Relaxed structures from a DFT study of SiF2 adsorbed on Si/Ti-terminated C54-TiSi2(131) (axes a < b < c)

They can include metastable forms and reference structures, such as a clean host or a free molecule. Learned potentials proposed many of the starting structures, and made any amorphous part.

A slab (F2Si49Ti24), relaxed in rev-vdW-DF2 with the first 36 atoms held:
75
Lattice="11.2998 0 0 -0.3276 9.7828 0 0 0 25" pbc="T T F"
Ti 2.534 0.134 6.02
Si -0.004 1.211 6
Si 8.731 2.317 6.04
Ti 6.192 3.394 6.02
Si 3.653 4.472 6
Si 1.088 5.578 6.04
Ti 9.849 6.655 6.02
Si 7.311 7.733 6
Si 4.746 8.839 6.04
Si 6.667 0.95 6.575
Si 4.103 2.057 6.615
Ti 1.564 3.134 6.596
Si 10.325 4.211 6.575
Si 7.76 5.317 6.615
Ti 5.221 6.395 6.596
Si 2.682 7.472 6.575
Si 0.117 8.578 6.615
Ti 8.879 9.656 6.596
Si 4.083 0.167 8.302
Si 1.518 1.274 8.342
Ti 10.279 2.351 8.322
Si 7.74 3.428 8.302
Si 5.175 4.535 8.342
Ti 2.636 5.612 8.322
Si 0.098 6.689 8.302
Si 8.832 7.796 8.342
Ti 6.294 8.873 8.322
Si 8.189 1.013 8.918
Ti 5.651 2.09 8.898
Si 3.112 3.168 8.878
Si 0.547 4.274 8.918
Ti 9.308 5.351 8.898
Si 6.769 6.428 8.878
Si 4.204 7.535 8.918
Ti 1.666 8.612 8.898
Si 10.427 9.69 8.878
Si 0.524 2.369 10.6
Si 9.298 3.481 10.61
Si 4.15 5.658 10.6
Si 7.826 8.916 10.62
Si 5.592 0.272 10.702
Ti 3.044 1.331 10.682
Ti 6.703 4.607 10.734
Si 1.605 6.782 10.684
Ti 10.359 7.848 10.671
Ti 9.726 1.034 11.232
Si 7.229 2.159 11.185
Ti 2.08 4.298 11.198
Si 10.883 5.403 11.178
Ti 5.744 7.564 11.236
Si 3.236 8.674 11.175
Si 4.598 3.269 11.284
Si 8.281 6.53 11.309
Si 0.619 9.778 11.281
Ti 10.821 3.502 12.844
Si 8.431 4.452 12.837
Ti 7.126 0.332 12.902
Si 5.481 5.702 12.938
Ti 3.118 6.808 12.884
Si 0.677 7.787 12.896
Si 4.673 1.321 12.965
Si 1.976 2.454 12.958
Si 9.3 8.967 13.005
Ti 6.234 3.335 13.441
Si 11.259 1.027 13.503
Si 3.539 4.318 13.523
Si 1.098 5.34 13.502
Si 7.191 7.713 13.5
Si 4.689 8.686 13.493
Ti 2.209 9.781 13.455
Si 8.795 2.095 13.595
Ti 9.878 6.474 13.557
Si 7.445 5.689 14.659
F 9.053 6.049 15.415
F 6.784 5.324 16.097

A slab (F2Si49Ti24), relaxed in rev-vdW-DF2 with the first 36 atoms held:
75
Lattice="11.2998 0 0 -0.3276 9.7828 0 0 0 25" pbc="T T F"
Ti 2.534 0.134 6.02
Si -0.004 1.211 6
Si 8.731 2.317 6.04
Ti 6.192 3.394 6.02
Si 3.653 4.472 6
Si 1.088 5.578 6.04
Ti 9.849 6.655 6.02
Si 7.311 7.733 6
Si 4.746 8.839 6.04
Si 6.667 0.95 6.575
Si 4.103 2.057 6.615
Ti 1.564 3.134 6.596
Si 10.325 4.211 6.575
Si 7.76 5.317 6.615
Ti 5.221 6.395 6.596
Si 2.682 7.472 6.575
Si 0.117 8.578 6.615
Ti 8.879 9.656 6.596
Si 4.083 0.167 8.302
Si 1.518 1.274 8.342
Ti 10.279 2.351 8.322
Si 7.74 3.428 8.302
Si 5.175 4.535 8.342
Ti 2.636 5.612 8.322
Si 0.098 6.689 8.302
Si 8.832 7.796 8.342
Ti 6.294 8.873 8.322
Si 8.189 1.013 8.918
Ti 5.651 2.09 8.898
Si 3.112 3.168 8.878
Si 0.547 4.274 8.918
Ti 9.308 5.351 8.898
Si 6.769 6.428 8.878
Si 4.204 7.535 8.918
Ti 1.666 8.612 8.898
Si 10.427 9.69 8.878
Si 0.513 2.393 10.622
Si 4.189 5.631 10.602
Si 1.655 6.743 10.607
Si 7.807 8.919 10.6
Si 5.59 0.268 10.69
Ti 3.042 1.331 10.682
Si 9.256 3.529 10.696
Ti 6.704 4.589 10.678
Ti 10.353 7.863 10.72
Ti 9.735 1.038 11.23
Si 7.226 2.152 11.174
Ti 2.091 4.299 11.21
Si 10.887 5.419 11.2
Ti 5.731 7.568 11.209
Si 3.245 8.667 11.172
Si 4.613 3.253 11.281
Si 8.251 6.53 11.285
Si 0.634 9.776 11.293
Ti 3.183 6.769 12.849
Ti 7.105 0.297 12.883
Si 4.661 1.281 12.941
Ti 10.787 3.572 12.903
Si 8.336 4.581 12.931
Si 0.801 7.698 12.86
Si 2.007 2.482 13.002
Si 5.648 5.714 12.957
Si 9.142 9.007 12.982
Si -0.027 1.167 13.472
Si 8.705 2.14 13.496
Ti 6.21 3.263 13.456
Si 3.627 4.305 13.503
Ti 9.873 6.58 13.524
Si 7.183 7.596 13.506
Si 4.725 8.643 13.521
Ti 2.202 9.756 13.453
Si 1.173 5.32 13.57
Si -0.296 8.824 14.635
F 10.254 7.409 15.435
F 0.482 9.223 16.018

A slab (F2Si49Ti24), relaxed in rev-vdW-DF2 with the first 36 atoms held:
75
Lattice="11.2998 0 0 -0.3276 9.7828 0 0 0 25" pbc="T T F"
Ti 2.534 0.134 6.02
Si -0.004 1.211 6
Si 8.731 2.317 6.04
Ti 6.192 3.394 6.02
Si 3.653 4.472 6
Si 1.088 5.578 6.04
Ti 9.849 6.655 6.02
Si 7.311 7.733 6
Si 4.746 8.839 6.04
Si 6.667 0.95 6.575
Si 4.103 2.057 6.615
Ti 1.564 3.134 6.596
Si 10.325 4.211 6.575
Si 7.76 5.317 6.615
Ti 5.221 6.395 6.596
Si 2.682 7.472 6.575
Si 0.117 8.578 6.615
Ti 8.879 9.656 6.596
Si 4.083 0.167 8.302
Si 1.518 1.274 8.342
Ti 10.279 2.351 8.322
Si 7.74 3.428 8.302
Si 5.175 4.535 8.342
Ti 2.636 5.612 8.322
Si 0.098 6.689 8.302
Si 8.832 7.796 8.342
Ti 6.294 8.873 8.322
Si 8.189 1.013 8.918
Ti 5.651 2.09 8.898
Si 3.112 3.168 8.878
Si 0.547 4.274 8.918
Ti 9.308 5.351 8.898
Si 6.769 6.428 8.878
Si 4.204 7.535 8.918
Ti 1.666 8.612 8.898
Si 10.427 9.69 8.878
Si 0.52 2.397 10.629
Si 4.183 5.634 10.627
Si 7.827 8.908 10.619
Si 5.602 0.248 10.678
Ti 3.046 1.322 10.678
Si 9.262 3.513 10.681
Ti 6.719 4.574 10.654
Si 1.612 6.78 10.674
Ti 10.352 7.854 10.659
Ti 9.728 1.038 11.199
Si 7.226 2.136 11.181
Si 10.884 5.412 11.187
Ti 5.749 7.554 11.205
Si 3.213 8.67 11.198
Si 0.947 0.006 11.263
Si 4.622 3.244 11.284
Ti 2.087 4.305 11.264
Si 8.264 6.519 11.269
Ti 7.145 0.273 12.89
Si 4.663 1.258 12.926
Ti 10.793 3.539 12.898
Si 8.333 4.535 12.888
Si 5.669 5.706 12.944
Ti 3.153 6.781 12.896
Si 0.646 7.843 12.861
Si 1.966 2.443 12.97
Si 9.306 8.998 12.968
Ti 6.215 3.236 13.449
Ti 9.846 6.534 13.441
Ti 2.516 0.002 13.548
Si 11.231 1.057 13.481
Si 8.748 2.106 13.526
Si 3.725 4.248 13.466
Si 1 5.46 13.494
Si 7.316 7.549 13.456
Si 4.858 8.594 13.471
Si 3.26 7.577 15.159
F 2.488 9.117 15.521
F 3.803 7.324 16.652
